Relaxed crystal structures

AlCrSbO6 (P42nm), relaxed in r2SCAN:
{"group": "P4_2nm", "cell": {"a": 4.482, "c": 8.906}, "sites": [["Al", "2a", 0, 0, 0], ["Cr", "2a", 0, 0, 0.3313], ["Sb", "2a", 0, 0, 0.6643], ["O", "4c", 0.1892, 0.1892, 0.1634], ["O", "4c", 0.2, 0.2, 0.8366], ["O", "4c", 0.2, 0.2, 0.4938]]}

AlCrSbO6 (P-421m), relaxed in r2SCAN:
{"group": "P-42_1m", "cell": {"a": 4.487, "c": 8.897}, "sites": [["Cr", "2c", 0, 0.5, 0.0723], ["Sb", "2c", 0, 0.5, 0.4071], ["Al", "2c", 0, 0.5, 0.759], ["O", "4e", 0.301, 0.801, 0.0837], ["O", "4e", 0.3106, 0.8106, 0.413], ["O", "4e", 0.2974, 0.7974, 0.7566]]}

AlCrSbO6 (P42nm), relaxed in HSE06:
{"group": "P4_2nm", "cell": {"a": 4.469, "c": 8.871}, "sites": [["Al", "2a", 0, 0, 0], ["Cr", "2a", 0, 0, 0.3313], ["Sb", "2a", 0, 0, 0.6645], ["O", "4c", 0.1891, 0.1891, 0.1642], ["O", "4c", 0.2007, 0.2007, 0.836], ["O", "4c", 0.1989, 0.1989, 0.4937]]}
